Relaxed point defects in Fe7Pt6 (R-3m)

Each is one defect in a periodic cell, named by the atoms that it adds and removes. Nearby atoms may have rearranged, and its site needn't be the most stable one. Unless it was free, the lattice is the bulk crystal's, which may come from another functional.

One interstitial Ne atom (Fe56NePt48, net moment 178.9 μB), relaxed in r2SCAN with the lattice free:
105
Lattice="-4.8736 -8.437 0.0052 -9.7435 -0.0021 0.0047 0.0138 22.5002 -17.4126" pbc="T T T"
Pt -9.725 16.89 -17.104
Pt -4.851 16.877 -17.111
Pt -7.276 21.1 -17.116
Pt -2.404 21.088 -17.109
Fe -1.174 19.001 -15.556
Fe -9.646 12.648 -15.464
Fe -6.111 14.719 -15.471
Fe -10.911 14.839 -15.464
Fe -7.351 16.865 -15.471
Fe -4.807 12.667 -15.372
Fe -8.501 14.77 -15.398
Fe -3.621 14.781 -15.386
Fe -2.446 16.887 -15.356
Fe -8.476 19.021 -15.372
Fe -6.052 18.991 -15.387
Fe -3.641 18.955 -15.357
Pt -11.928 12.792 -14.382
Pt -5.066 16.754 -14.382
Pt -7.295 12.691 -14.34
Pt -9.698 16.854 -14.341
Ne -6.068 10.55 -13.053
Pt -4.111 11.682 -13.067
Pt -2.334 15.35 -13.053
Pt -7.335 15.444 -13.051
Pt -8.027 9.421 -13.016
Pt -12.091 9.717 -13.037
Pt -9.79 11.384 -13.048
Pt -9.672 14.094 -13.039
Pt -4.928 14.191 -13.042
Pt -4.843 8.413 -11.75
Pt -7.308 12.681 -11.75
Pt -9.955 8.308 -11.703
Pt -2.197 12.787 -11.713
Fe -13.379 6.331 -10.688
Fe -8.516 6.321 -10.703
Fe -7.33 8.436 -10.715
Fe -10.956 10.547 -10.703
Fe -8.531 10.518 -10.715
Fe -3.623 10.584 -10.736
Fe -4.817 12.653 -10.736
Fe -10.97 6.26 -10.621
Fe -6.024 6.385 -10.619
Fe -12.235 8.452 -10.621
Fe -9.655 12.673 -10.619
Fe -6.089 10.54 -10.544
Pt -12.156 4.211 -8.981
Pt -7.287 4.225 -8.978
Pt -9.73 8.438 -8.974
Pt -4.86 8.452 -8.986
Fe -9.7 2.832 -8.667
Fe -4.859 2.796 -8.67
Fe -7.31 7.043 -8.671
Fe -2.422 7.033 -8.652
Pt -9.72 5.611 -8.364
Pt -7.315 9.832 -8.354
Pt -2.429 9.862 -8.369
Pt -4.839 5.638 -8.342
Fe -9.732 1.407 -6.651
Fe -4.862 1.405 -6.656
Fe -10.95 3.517 -6.652
Fe -8.5 3.525 -6.652
Fe -6.075 3.527 -6.657
Fe -3.633 3.523 -6.661
Fe -7.286 5.625 -6.657
Fe -2.415 5.62 -6.655
Fe -8.517 7.736 -6.656
Fe -6.068 7.741 -6.662
Fe -3.643 7.747 -6.655
Fe -1.198 7.741 -6.652
Pt -12.164 1.41 -5.612
Pt -7.293 1.414 -5.612
Pt -9.725 5.626 -5.612
Pt -4.852 5.631 -5.608
Pt -2.422 4.222 -4.35
Pt -12.164 -1.402 -4.327
Pt -7.294 -1.402 -4.328
Pt -9.731 0.003 -4.345
Pt -4.857 0.005 -4.349
Pt -9.732 2.814 -4.331
Pt -4.856 2.818 -4.332
Pt -7.29 4.224 -4.347
Pt -9.731 -2.809 -3.061
Pt -4.859 -2.811 -3.065
Pt -7.297 1.411 -3.066
Pt -2.426 1.408 -3.074
Fe -13.396 -4.925 -2.021
Fe -10.945 -4.916 -2.021
Fe -8.519 -4.921 -2.016
Fe -6.078 -4.924 -2.02
Fe -12.163 -2.807 -2.021
Fe -7.29 -2.802 -2.021
Fe -10.954 -0.703 -2.016
Fe -8.504 -0.698 -2.021
Fe -6.08 -0.701 -2.031
Fe -3.635 -0.707 -2.027
Fe -9.736 1.413 -2.02
Fe -4.863 1.42 -2.027
Pt -12.175 -7.01 -0.308
Pt -7.313 -7.036 -0.335
Pt -9.705 -2.794 -0.324
Pt -4.848 -2.823 -0.313
Fe -7.294 -4.193 -0.006
Fe -2.453 -4.231 -0.011
Fe -9.711 -0.006 -0.006
Fe -4.855 0.006 -0.031
